Relaxed structures from a DFT study of Ga in place of Al at the 180° domain wall on (21-30) in wurtzite AlN

They can include metastable forms and reference structures, such as a clean host or a free molecule. Learned potentials proposed many of the starting structures, and made any amorphous part.

The defect with the wall at one place (Al107GaN108), relaxed in r2SCAN+rVV10:
216
Lattice="9.9454 0 0 0 8.2116 0 -0.0002 2.931 27.5021" pbc="T T T"
N 2.64 0.24 0.376
N 7.613 0.24 0.377
Al 4.555 0.252 0.382
Al 9.527 0.252 0.383
N 0.153 1.984 0.717
Al 2.069 1.971 0.719
N 5.125 1.984 0.717
Al 7.041 1.971 0.719
N 2.636 5.527 1.398
Al 4.556 5.529 1.406
N 7.609 5.527 1.398
Al 9.529 5.529 1.407
N 0.167 7.279 1.713
Al 2.053 7.272 1.704
N 5.139 7.279 1.713
Al 7.026 7.272 1.704
N 2.65 2.589 2.391
Al 4.541 2.588 2.386
N 7.623 2.589 2.391
Al 9.513 2.588 2.387
N 0.164 4.341 2.73
Al 2.056 4.346 2.723
N 5.137 4.341 2.73
Al 7.028 4.346 2.723
N 2.646 7.866 3.402
Al 4.542 7.868 3.408
N 7.618 7.866 3.403
Al 9.515 7.868 3.408
N 0.16 1.415 3.744
Al 2.058 1.412 3.745
N 5.132 1.415 3.744
Al 7.03 1.412 3.745
N 2.646 4.93 4.42
Al 4.543 4.93 4.423
N 7.619 4.93 4.42
Al 9.516 4.93 4.423
N 0.16 6.69 4.756
Al 2.059 6.69 4.755
N 5.132 6.69 4.756
Al 7.032 6.69 4.755
N 2.646 1.999 5.438
Al 4.545 1.998 5.439
N 7.619 1.999 5.438
Al 9.518 1.998 5.439
N 0.16 3.759 5.775
Al 2.057 3.759 5.771
N 5.133 3.759 5.775
Al 7.029 3.759 5.771
Al 4.544 7.277 6.45
Al 9.516 7.277 6.449
N 2.646 7.274 6.45
N 7.619 7.274 6.45
N 0.159 0.823 6.792
Al 2.056 0.821 6.787
N 5.132 0.823 6.792
Al 7.029 0.821 6.787
N 2.651 4.347 7.465
Al 4.542 4.343 7.472
N 7.623 4.348 7.465
Al 9.515 4.343 7.471
N 0.164 6.099 7.803
Al 2.054 6.101 7.808
N 5.136 6.1 7.803
Al 7.027 6.101 7.808
N 2.653 1.41 8.482
Al 4.54 1.416 8.491
N 7.625 1.41 8.482
Al 9.512 1.416 8.49
N 0.15 3.162 8.796
Al 2.07 3.159 8.788
N 5.122 3.162 8.796
Al 7.043 3.159 8.788
N 2.639 6.705 9.478
Al 4.555 6.718 9.475
N 7.612 6.705 9.477
Al 9.527 6.718 9.474
N 0.154 8.448 9.818
Al 2.068 8.437 9.813
N 5.126 8.449 9.819
Al 7.041 8.437 9.813
Al 0.254 3.77 10.573
N 2.168 3.758 10.568
Al 5.226 3.77 10.574
N 7.141 3.759 10.568
Al 2.741 5.489 10.91
N 4.655 5.503 10.908
Al 7.713 5.489 10.91
N 9.628 5.502 10.905
Al 0.252 9.048 11.598
N 2.172 9.045 11.591
Al 5.225 9.048 11.599
N 7.145 9.045 11.59
Al 2.755 2.579 11.896
N 4.642 2.586 11.905
Al 7.728 2.579 11.896
N 9.614 2.586 11.904
Al 0.268 6.106 12.574
N 2.159 6.108 12.582
Al 5.24 6.106 12.577
N 7.131 6.108 12.581
Al 2.753 7.864 12.916
N 4.644 7.86 12.923
Al 7.725 7.864 12.916
N 9.617 7.859 12.921
Al 0.266 3.175 13.598
N 2.163 3.173 13.595
Al 5.239 3.175 13.6
N 7.136 3.173 13.595
Al 2.751 4.931 13.935
N 4.648 4.933 13.935
Al 7.724 4.931 13.935
N 9.622 4.934 13.929
Al 0.266 8.447 14.614
N 2.162 8.447 14.614
Al 5.239 8.448 14.616
N 7.135 8.448 14.613
Al 2.75 1.997 14.948
N 4.648 1.997 14.949
Al 7.722 1.997 14.948
N 9.622 1.994 14.945
Al 0.266 5.52 15.62
N 2.163 5.517 15.629
Al 5.238 5.519 15.626
N 7.133 5.52 15.626
Al 2.751 7.277 15.969
N 4.648 7.277 15.969
Al 7.724 7.277 15.968
N 9.623 7.277 15.969
Al 0.266 2.58 16.638
N 2.164 2.585 16.644
Al 5.238 2.581 16.644
N 7.133 2.58 16.643
N 9.605 4.331 16.941
Al 2.764 4.341 16.976
N 4.658 4.343 16.98
Al 7.714 4.343 16.98
Al 0.266 7.871 17.66
N 2.163 7.863 17.664
Al 5.239 7.865 17.661
N 7.134 7.865 17.66
Al 2.751 9.624 18.001
N 4.647 9.624 18.001
Al 7.724 9.624 18
N 9.623 9.629 18
Ga 0.272 4.93 18.678
N 2.221 4.93 18.678
Al 5.237 4.93 18.678
N 7.137 4.93 18.678
Al 2.764 6.697 19.019
N 4.658 6.694 19.019
Al 7.714 6.694 19.019
N 9.605 6.734 19.027
Al 0.265 10.201 19.699
N 2.163 10.209 19.696
Al 5.238 10.205 19.696
N 7.133 10.204 19.695
Al 2.764 3.752 20.039
N 4.658 3.754 20.037
Al 7.714 3.754 20.037
N 9.605 3.729 20.067
Al 0.266 7.28 20.72
N 2.164 7.275 20.712
Al 5.238 7.277 20.715
N 7.133 7.276 20.716
Al 2.75 9.036 21.052
N 4.648 9.036 21.053
Al 7.724 9.035 21.053
N 9.622 9.035 21.058
Al 0.265 4.34 21.738
N 2.163 4.342 21.727
Al 5.238 4.343 21.731
N 7.133 4.343 21.731
Al 2.751 6.102 22.067
N 4.648 6.102 22.067
Al 7.724 6.102 22.067
N 9.622 6.101 22.068
N 2.162 9.622 22.747
Al 5.236 9.622 22.748
N 7.135 9.623 22.747
Al 0.263 9.623 22.751
Al 2.752 3.17 23.081
N 4.648 3.171 23.084
Al 7.725 3.171 23.082
N 9.621 3.171 23.091
Al 0.264 6.689 23.761
N 2.162 6.686 23.76
Al 5.237 6.689 23.76
N 7.136 6.686 23.761
Al 2.753 8.444 24.096
N 4.649 8.447 24.102
Al 7.725 8.445 24.097
N 9.622 8.446 24.103
Al 0.266 3.755 24.785
N 2.158 3.76 24.775
Al 5.239 3.755 24.781
N 7.13 3.76 24.775
Al 2.754 5.513 25.119
N 4.645 5.512 25.114
Al 7.727 5.513 25.119
N 9.617 5.512 25.115
Al 0.269 9.04 25.802
N 2.156 9.034 25.791
Al 5.242 9.04 25.8
N 7.128 9.034 25.792
Al 2.739 10.783 26.098
N 4.659 10.786 26.107
Al 7.711 10.784 26.099
N 9.631 10.786 26.109
Al 0.254 6.13 26.787
N 2.169 6.117 26.788
Al 5.226 6.13 26.786
N 7.142 6.117 26.789
Al 2.74 7.849 27.122
Al 7.713 7.849 27.123
N 4.655 7.861 27.128
N 9.627 7.861 27.129

The defect with the wall at one place (Al107GaN108), relaxed in r2SCAN+rVV10:
216
Lattice="9.9454 0 0 0 8.2116 0 -0.0002 2.931 27.5021" pbc="T T T"
N 2.644 0.24 0.374
N 7.617 0.24 0.374
Al 4.558 0.252 0.38
Al 9.531 0.252 0.379
N 0.157 1.984 0.711
Al 2.072 1.971 0.716
N 5.129 1.984 0.714
Al 7.044 1.971 0.716
N 2.64 5.527 1.396
Al 4.56 5.529 1.405
N 7.612 5.526 1.397
Al 9.533 5.529 1.404
N 0.17 7.279 1.71
Al 2.057 7.273 1.702
N 5.143 7.279 1.711
Al 7.029 7.272 1.702
N 2.654 2.59 2.387
Al 4.544 2.588 2.383
N 7.626 2.59 2.388
Al 9.517 2.588 2.38
N 0.168 4.34 2.727
Al 2.06 4.346 2.722
N 5.14 4.341 2.729
Al 7.032 4.346 2.722
N 2.649 7.866 3.401
Al 4.546 7.868 3.406
N 7.622 7.866 3.401
Al 9.519 7.868 3.404
N 0.163 1.416 3.735
Al 2.061 1.413 3.741
N 5.137 1.415 3.74
Al 7.034 1.412 3.741
N 2.65 4.929 4.419
Al 4.546 4.93 4.422
N 7.622 4.929 4.42
Al 9.519 4.929 4.42
N 0.163 6.687 4.751
Al 2.062 6.69 4.754
N 5.136 6.69 4.755
Al 7.035 6.69 4.754
N 2.652 2.002 5.432
Al 4.546 2.001 5.432
N 7.621 1.999 5.435
Al 9.519 2.002 5.426
N 0.162 3.759 5.775
Al 2.061 3.759 5.774
N 5.137 3.759 5.775
Al 7.034 3.759 5.775
N 2.652 7.274 6.449
Al 4.546 7.274 6.45
N 7.621 7.278 6.45
Al 9.519 7.273 6.444
N 0.18 0.813 6.747
Al 2.071 0.824 6.785
N 5.126 0.825 6.786
Al 7.021 0.823 6.782
N 2.651 4.347 7.466
Al 4.546 4.347 7.467
N 7.621 4.345 7.47
Al 9.519 4.353 7.466
N 0.162 6.111 7.805
Al 2.061 6.105 7.806
N 5.137 6.105 7.807
Al 7.034 6.106 7.807
N 2.647 1.411 8.484
Al 4.547 1.412 8.485
N 7.564 1.412 8.484
Ga 9.513 1.411 8.484
N 0.18 3.216 8.832
Al 2.071 3.176 8.825
N 5.126 3.176 8.825
Al 7.021 3.179 8.825
N 2.651 6.685 9.501
Al 4.546 6.687 9.502
N 7.621 6.691 9.502
Al 9.52 6.683 9.505
Al 2.071 8.447 9.843
N 5.127 8.447 9.843
Al 7.021 8.445 9.845
N 0.18 8.422 9.873
N 2.652 3.758 10.522
Al 4.547 3.759 10.522
N 7.621 3.757 10.518
Al 9.519 3.761 10.525
N 0.163 5.517 10.864
Al 2.061 5.517 10.858
N 5.137 5.518 10.859
Al 7.034 5.517 10.859
N 2.652 9.037 11.537
Al 4.547 9.036 11.537
N 7.621 9.035 11.533
Al 9.519 9.034 11.544
N 0.162 2.582 11.874
Al 2.061 2.583 11.873
N 5.137 2.584 11.874
Al 7.034 2.583 11.873
N 2.65 6.104 12.553
Al 4.549 6.104 12.554
N 7.622 6.104 12.553
Al 9.522 6.104 12.557
N 0.163 7.864 12.897
Al 2.06 7.864 12.888
N 5.137 7.864 12.89
Al 7.033 7.864 12.888
N 2.649 3.168 13.567
Al 4.547 3.171 13.566
N 7.622 3.168 13.566
Al 9.52 3.17 13.567
N 0.163 4.928 13.909
Al 2.059 4.926 13.903
N 5.135 4.928 13.908
Al 7.032 4.926 13.903
Al 4.546 8.448 14.587
Al 9.518 8.448 14.591
N 2.654 8.453 14.581
N 7.627 8.453 14.581
N 0.167 1.994 14.921
Al 2.058 1.995 14.925
N 5.14 1.994 14.92
Al 7.03 1.995 14.925
N 2.656 5.516 15.598
Al 4.543 5.522 15.606
N 7.629 5.515 15.598
Al 9.516 5.522 15.607
N 0.153 7.268 15.915
Al 2.073 7.265 15.905
N 5.126 7.268 15.913
Al 7.046 7.265 15.905
N 2.643 2.599 16.595
Al 4.558 2.612 16.592
N 7.615 2.599 16.595
Al 9.531 2.612 16.593
N 0.157 4.343 16.935
Al 2.072 4.331 16.929
N 5.13 4.343 16.934
Al 7.044 4.331 16.928
Al 0.257 7.876 17.691
N 2.172 7.865 17.685
Al 5.23 7.876 17.69
N 7.144 7.864 17.684
Al 2.744 9.595 18.027
N 4.659 9.608 18.025
Al 7.716 9.595 18.027
N 9.631 9.608 18.025
Al 0.256 4.942 18.715
N 2.176 4.939 18.706
Al 5.228 4.942 18.714
N 7.148 4.939 18.706
Al 2.759 6.685 19.012
N 4.646 6.692 19.021
Al 7.731 6.685 19.012
N 9.618 6.692 19.021
Al 0.271 10.212 19.695
N 2.162 10.214 19.699
Al 5.244 10.212 19.695
N 7.135 10.213 19.699
Al 2.756 3.759 20.031
N 4.648 3.754 20.038
Al 7.729 3.759 20.031
N 9.62 3.754 20.038
Al 0.27 7.281 20.716
N 2.166 7.279 20.711
Al 5.242 7.281 20.716
N 7.139 7.279 20.711
Al 2.754 9.036 21.053
N 4.652 9.039 21.052
Al 7.727 9.036 21.053
N 9.625 9.039 21.052
Al 0.269 4.342 21.731
N 2.166 4.343 21.728
Al 5.242 4.342 21.731
N 7.138 4.343 21.728
Al 2.753 6.103 22.064
N 4.652 6.103 22.064
Al 7.726 6.103 22.064
N 9.625 6.103 22.064
Al 0.267 9.623 22.747
N 2.166 9.623 22.746
Al 5.239 9.623 22.747
N 7.138 9.623 22.746
Al 2.755 3.172 23.079
N 4.652 3.171 23.083
Al 7.728 3.172 23.079
N 9.625 3.171 23.083
Al 0.268 6.689 23.758
N 2.166 6.687 23.758
Al 5.241 6.689 23.758
N 7.139 6.687 23.758
Al 2.756 8.445 24.095
N 4.653 8.447 24.1
Al 7.729 8.445 24.095
N 9.625 8.447 24.1
Al 0.27 3.756 24.78
N 2.161 3.76 24.773
Al 5.243 3.755 24.78
N 7.134 3.76 24.773
Al 2.758 5.514 25.116
N 4.648 5.512 25.111
Al 7.73 5.514 25.116
N 9.621 5.512 25.111
Al 0.272 9.04 25.799
N 2.159 9.034 25.79
Al 5.245 9.04 25.799
N 7.132 9.034 25.79
Al 2.742 10.784 26.096
N 4.662 10.786 26.105
Al 7.715 10.784 26.096
N 9.634 10.786 26.104
Al 0.258 6.131 26.782
N 2.173 6.118 26.785
Al 5.23 6.131 26.783
N 7.145 6.117 26.786
Al 2.744 7.85 27.121
Al 7.716 7.849 27.121
N 4.658 7.861 27.127
N 9.631 7.861 27.126

The defect with the wall at one place (Al107GaN108), relaxed in r2SCAN+rVV10:
216
Lattice="9.9454 0 0 0 8.2116 0 -0.0002 2.931 27.5021" pbc="T T T"
N 2.641 0.24 0.374
N 7.614 0.24 0.374
Al 4.556 0.252 0.379
Al 9.528 0.252 0.38
N 0.154 1.984 0.714
Al 2.069 1.97 0.717
N 5.126 1.984 0.714
Al 7.042 1.971 0.717
N 2.637 5.526 1.395
Al 4.557 5.529 1.404
N 7.61 5.526 1.395
Al 9.53 5.529 1.403
N 0.167 7.279 1.71
Al 2.054 7.272 1.701
N 5.14 7.279 1.71
Al 7.027 7.272 1.701
N 2.651 2.589 2.388
Al 4.542 2.587 2.384
N 7.624 2.589 2.389
Al 9.514 2.587 2.384
N 0.165 4.341 2.726
Al 2.057 4.346 2.72
N 5.138 4.341 2.727
Al 7.029 4.346 2.72
N 2.647 7.866 3.4
Al 4.543 7.868 3.405
N 7.619 7.866 3.4
Al 9.516 7.868 3.405
N 0.161 1.414 3.741
Al 2.059 1.412 3.742
N 5.133 1.414 3.742
Al 7.031 1.412 3.742
N 2.648 4.93 4.417
Al 4.544 4.929 4.42
N 7.62 4.93 4.417
Al 9.517 4.93 4.42
N 0.161 6.69 4.753
Al 2.06 6.69 4.753
N 5.133 6.69 4.754
Al 7.032 6.69 4.753
N 2.647 1.998 5.436
Al 4.546 1.998 5.437
N 7.62 1.998 5.436
Al 9.519 1.998 5.436
N 0.161 3.758 5.77
Al 2.058 3.759 5.768
N 5.134 3.759 5.772
Al 7.03 3.759 5.769
N 2.647 7.274 6.448
Al 4.545 7.276 6.448
N 7.62 7.274 6.448
Al 9.518 7.276 6.447
N 0.16 0.823 6.789
Al 2.057 0.82 6.784
N 5.133 0.822 6.79
Al 7.03 0.821 6.785
N 2.652 4.347 7.462
Al 4.543 4.343 7.469
N 7.624 4.347 7.462
Al 9.516 4.343 7.466
N 0.165 6.098 7.8
Al 2.055 6.1 7.806
N 5.137 6.099 7.802
Al 7.028 6.101 7.806
N 2.654 1.409 8.479
Al 4.541 1.416 8.488
N 7.627 1.41 8.481
Al 9.514 1.416 8.488
N 0.153 3.163 8.788
Al 2.072 3.159 8.784
N 5.122 3.162 8.794
Al 7.043 3.16 8.786
N 2.64 6.703 9.476
Al 4.555 6.717 9.474
N 7.613 6.704 9.476
Al 9.528 6.716 9.472
N 0.157 8.445 9.812
Al 2.071 8.435 9.809
N 5.126 8.447 9.816
Al 7.041 8.436 9.812
Al 0.255 3.774 10.564
N 2.169 3.758 10.567
Al 5.228 3.773 10.571
N 7.138 3.762 10.565
Al 2.74 5.489 10.911
N 4.655 5.503 10.908
Al 7.714 5.49 10.91
N 9.63 5.504 10.907
Al 0.253 9.044 11.591
N 2.174 9.045 11.589
Al 5.226 9.045 11.598
N 7.142 9.042 11.59
Al 2.768 2.577 11.888
N 4.651 2.585 11.901
Al 7.718 2.579 11.892
N 9.598 2.573 11.861
Al 0.269 6.115 12.575
N 2.159 6.108 12.584
Al 5.242 6.109 12.577
N 7.13 6.111 12.58
Al 2.752 7.866 12.917
N 4.643 7.861 12.924
Al 7.726 7.866 12.917
N 9.618 7.867 12.923
Ga 0.275 3.175 13.602
N 2.222 3.172 13.595
Al 5.239 3.175 13.601
N 7.137 3.172 13.596
Al 2.764 4.939 13.94
N 4.658 4.938 13.938
Al 7.714 4.935 13.94
N 9.605 4.977 13.946
Al 0.266 8.441 14.622
N 2.163 8.448 14.616
Al 5.239 8.445 14.619
N 7.133 8.444 14.616
Al 2.763 1.993 14.957
N 4.658 1.995 14.955
Al 7.712 1.995 14.955
N 9.605 1.97 14.986
Al 0.266 5.521 15.639
N 2.163 5.516 15.631
Al 5.238 5.518 15.635
N 7.133 5.518 15.636
Al 2.75 7.277 15.972
N 4.647 7.276 15.973
Al 7.724 7.276 15.972
N 9.621 7.276 15.978
N 2.164 2.582 16.647
Al 0.266 2.581 16.657
Al 5.238 2.584 16.651
N 7.133 2.584 16.651
Al 2.751 4.343 16.986
N 4.648 4.343 16.987
Al 7.724 4.343 16.987
N 9.623 4.342 16.987
Al 0.264 7.864 17.669
N 2.162 7.862 17.666
Al 5.237 7.863 17.666
N 7.135 7.863 17.666
Al 2.751 9.622 18.004
N 4.648 9.622 18.004
Al 7.724 9.622 18.005
N 9.621 9.622 18.011
Al 0.264 4.93 18.681
N 2.162 4.929 18.679
Al 5.237 4.93 18.68
N 7.136 4.93 18.68
Al 2.751 6.689 19.019
N 4.649 6.689 19.019
Al 7.723 6.689 19.019
N 9.621 6.689 19.021
Al 0.265 10.209 19.701
N 2.163 10.209 19.697
Al 5.237 10.209 19.697
N 7.135 10.209 19.698
Al 2.751 3.757 20.034
N 4.649 3.757 20.034
Al 7.724 3.757 20.034
N 9.622 3.757 20.035
Al 0.265 7.276 20.713
N 2.162 7.276 20.712
Al 5.237 7.276 20.712
N 7.135 7.276 20.713
Al 2.751 9.035 21.051
N 4.649 9.035 21.052
Al 7.724 9.035 21.052
N 9.622 9.035 21.054
Al 0.265 4.343 21.728
N 2.162 4.343 21.726
Al 5.237 4.343 21.727
N 7.135 4.343 21.727
Al 2.751 6.102 22.066
N 4.649 6.102 22.066
Al 7.724 6.102 22.066
N 9.621 6.102 22.067
Al 0.264 9.622 22.747
N 2.163 9.622 22.745
Al 5.236 9.622 22.746
N 7.135 9.622 22.746
Al 2.752 3.171 23.078
N 4.649 3.171 23.081
Al 7.725 3.171 23.079
N 9.622 3.171 23.082
Al 0.265 6.689 23.759
N 2.163 6.686 23.759
Al 5.238 6.689 23.758
N 7.135 6.686 23.759
Al 2.753 8.445 24.095
N 4.65 8.447 24.1
Al 7.726 8.445 24.095
N 9.622 8.447 24.101
Al 0.267 3.755 24.779
N 2.158 3.76 24.772
Al 5.239 3.755 24.778
N 7.131 3.76 24.772
Al 2.755 5.513 25.116
N 4.645 5.511 25.112
Al 7.727 5.513 25.117
N 9.618 5.511 25.112
Al 0.269 9.04 25.799
N 2.156 9.034 25.79
Al 5.242 9.04 25.798
N 7.129 9.034 25.79
Al 2.739 10.783 26.096
N 4.659 10.786 26.104
Al 7.712 10.783 26.096
N 9.632 10.786 26.104
Al 0.255 6.13 26.784
N 2.17 6.117 26.786
Al 5.227 6.13 26.784
N 7.142 6.117 26.786
Al 2.741 7.849 27.12
Al 7.713 7.849 27.12
N 4.655 7.861 27.126
N 9.628 7.861 27.126

The defect with the wall at one place (Al107GaN108), relaxed in r2SCAN+rVV10:
216
Lattice="9.9454 0 0 0 8.2116 0 -0.0002 2.931 27.5021" pbc="T T T"
N 2.641 0.24 0.374
N 7.613 0.24 0.374
Al 4.555 0.252 0.379
Al 9.528 0.252 0.38
N 0.154 1.984 0.713
Al 2.069 1.971 0.716
N 5.126 1.984 0.713
Al 7.041 1.971 0.716
N 2.637 5.526 1.396
Al 4.557 5.529 1.404
N 7.609 5.527 1.395
Al 9.529 5.529 1.404
N 0.167 7.279 1.71
Al 2.054 7.272 1.701
N 5.14 7.279 1.71
Al 7.026 7.272 1.701
N 2.651 2.59 2.387
Al 4.541 2.588 2.383
N 7.623 2.59 2.387
Al 9.514 2.588 2.383
N 0.165 4.342 2.727
Al 2.056 4.346 2.721
N 5.137 4.341 2.728
Al 7.029 4.346 2.721
N 2.646 7.866 3.4
Al 4.543 7.868 3.405
N 7.619 7.866 3.4
Al 9.516 7.868 3.405
N 0.16 1.414 3.739
Al 2.058 1.412 3.74
N 5.133 1.414 3.74
Al 7.031 1.412 3.74
N 2.647 4.93 4.418
Al 4.543 4.931 4.421
N 7.619 4.93 4.418
Al 9.516 4.931 4.42
N 0.16 6.691 4.755
Al 2.059 6.691 4.754
N 5.133 6.691 4.755
Al 7.032 6.691 4.753
N 2.647 1.999 5.432
Al 4.545 1.998 5.433
N 7.62 1.999 5.432
Al 9.517 1.998 5.433
N 0.161 3.757 5.77
Al 2.058 3.758 5.771
N 5.133 3.757 5.772
Al 7.031 3.758 5.771
N 2.646 7.277 6.45
N 7.619 7.277 6.449
Al 4.546 7.277 6.451
Al 9.518 7.277 6.451
N 0.16 0.826 6.786
Al 2.057 0.826 6.784
N 5.133 0.826 6.786
Al 7.03 0.826 6.784
N 2.646 4.341 7.465
Al 4.544 4.344 7.463
N 7.619 4.342 7.463
Al 9.517 4.344 7.461
N 0.16 6.101 7.804
Al 2.056 6.099 7.8
N 5.132 6.102 7.805
Al 7.029 6.1 7.799
N 2.651 1.414 8.477
Al 4.543 1.41 8.483
N 7.624 1.415 8.478
Al 9.516 1.41 8.484
N 0.164 3.168 8.813
Al 2.055 3.168 8.822
N 5.136 3.167 8.815
Al 7.026 3.169 8.819
N 2.653 6.687 9.496
Al 4.539 6.696 9.504
N 7.626 6.69 9.494
Al 9.513 6.694 9.502
N 0.153 8.438 9.806
Al 2.073 8.437 9.801
N 5.122 8.442 9.809
Al 7.043 8.439 9.802
N 2.644 3.77 10.492
Al 4.561 3.787 10.488
N 7.605 3.776 10.489
Al 9.521 3.79 10.48
N 0.155 5.516 10.833
Al 2.071 5.501 10.828
N 5.125 5.519 10.833
Al 7.04 5.508 10.826
Al 0.257 9.044 11.583
N 2.171 9.037 11.582
Al 5.229 9.047 11.589
N 7.14 9.035 11.583
Al 2.756 2.552 11.92
N 4.668 2.571 11.92
Al 7.705 2.557 11.921
N 9.614 2.557 11.886
Al 0.254 6.122 12.611
N 2.174 6.111 12.607
Al 5.227 6.118 12.614
N 7.144 6.115 12.604
Al 2.756 7.859 12.913
N 4.641 7.866 12.922
Al 7.729 7.86 12.913
N 9.617 7.87 12.921
Ga 0.277 3.173 13.599
N 2.218 3.173 13.6
Al 5.242 3.173 13.596
N 7.135 3.175 13.6
Al 2.766 4.939 13.935
N 4.654 4.931 13.941
Al 7.716 4.936 13.935
N 9.602 4.97 13.95
Al 0.268 8.445 14.622
Al 5.241 8.45 14.618
N 7.135 8.446 14.613
N 2.164 8.451 14.613
Al 2.764 1.992 14.962
N 4.659 1.998 14.957
Al 7.714 1.995 14.959
N 9.605 1.971 14.99
Al 0.268 5.519 15.643
N 2.164 5.514 15.631
Al 5.24 5.517 15.638
N 7.133 5.516 15.636
Al 2.75 7.276 15.969
N 4.648 7.276 15.97
Al 7.723 7.276 15.969
N 9.622 7.275 15.976
N 2.164 2.583 16.649
Al 0.266 2.581 16.659
Al 5.239 2.584 16.652
N 7.133 2.585 16.653
Al 2.751 4.343 16.987
N 4.648 4.343 16.988
Al 7.724 4.343 16.988
N 9.623 4.342 16.989
Al 0.265 7.863 17.668
N 2.163 7.862 17.664
Al 5.238 7.863 17.664
N 7.136 7.863 17.664
Al 2.751 9.621 18.005
N 4.648 9.621 18.005
Al 7.724 9.622 18.005
N 9.622 9.621 18.012
Al 0.265 4.929 18.683
N 2.163 4.929 18.68
Al 5.238 4.93 18.681
N 7.136 4.93 18.681
Al 2.751 6.689 19.019
N 4.649 6.689 19.019
Al 7.724 6.689 19.019
N 9.622 6.689 19.021
Al 0.265 10.208 19.702
N 2.163 10.208 19.698
Al 5.237 10.208 19.698
N 7.135 10.208 19.698
Al 2.752 3.756 20.034
N 4.649 3.756 20.034
Al 7.724 3.756 20.035
N 9.622 3.756 20.036
Al 0.265 7.276 20.713
N 2.163 7.276 20.712
Al 5.238 7.276 20.712
N 7.135 7.276 20.712
Al 2.751 9.035 21.052
N 4.649 9.035 21.052
Al 7.724 9.035 21.052
N 9.622 9.035 21.055
Al 0.265 4.343 21.729
N 2.163 4.343 21.727
Al 5.237 4.342 21.728
N 7.135 4.343 21.727
Al 2.751 6.102 22.066
N 4.649 6.102 22.066
Al 7.724 6.102 22.066
N 9.622 6.102 22.067
Al 0.264 9.621 22.748
N 2.163 9.622 22.746
Al 5.236 9.621 22.747
N 7.135 9.622 22.746
Al 2.752 3.171 23.079
N 4.649 3.171 23.081
Al 7.725 3.171 23.079
N 9.622 3.171 23.082
Al 0.265 6.689 23.758
N 2.163 6.686 23.759
Al 5.238 6.689 23.758
N 7.136 6.686 23.759
Al 2.753 8.444 24.095
N 4.65 8.447 24.1
Al 7.726 8.445 24.095
N 9.622 8.447 24.101
Al 0.267 3.755 24.779
N 2.158 3.76 24.772
Al 5.239 3.755 24.778
N 7.131 3.76 24.772
Al 2.755 5.513 25.116
N 4.645 5.511 25.111
Al 7.727 5.513 25.116
N 9.618 5.511 25.112
Al 0.269 9.04 25.799
N 2.156 9.034 25.79
Al 5.242 9.04 25.798
N 7.129 9.034 25.79
Al 2.739 10.783 26.096
N 4.659 10.786 26.104
Al 7.712 10.783 26.096
N 9.632 10.786 26.104
Al 0.254 6.13 26.783
N 2.17 6.117 26.786
Al 5.227 6.13 26.783
N 7.142 6.117 26.786
Al 2.74 7.849 27.12
Al 7.713 7.849 27.12
N 4.655 7.861 27.126
N 9.628 7.861 27.126
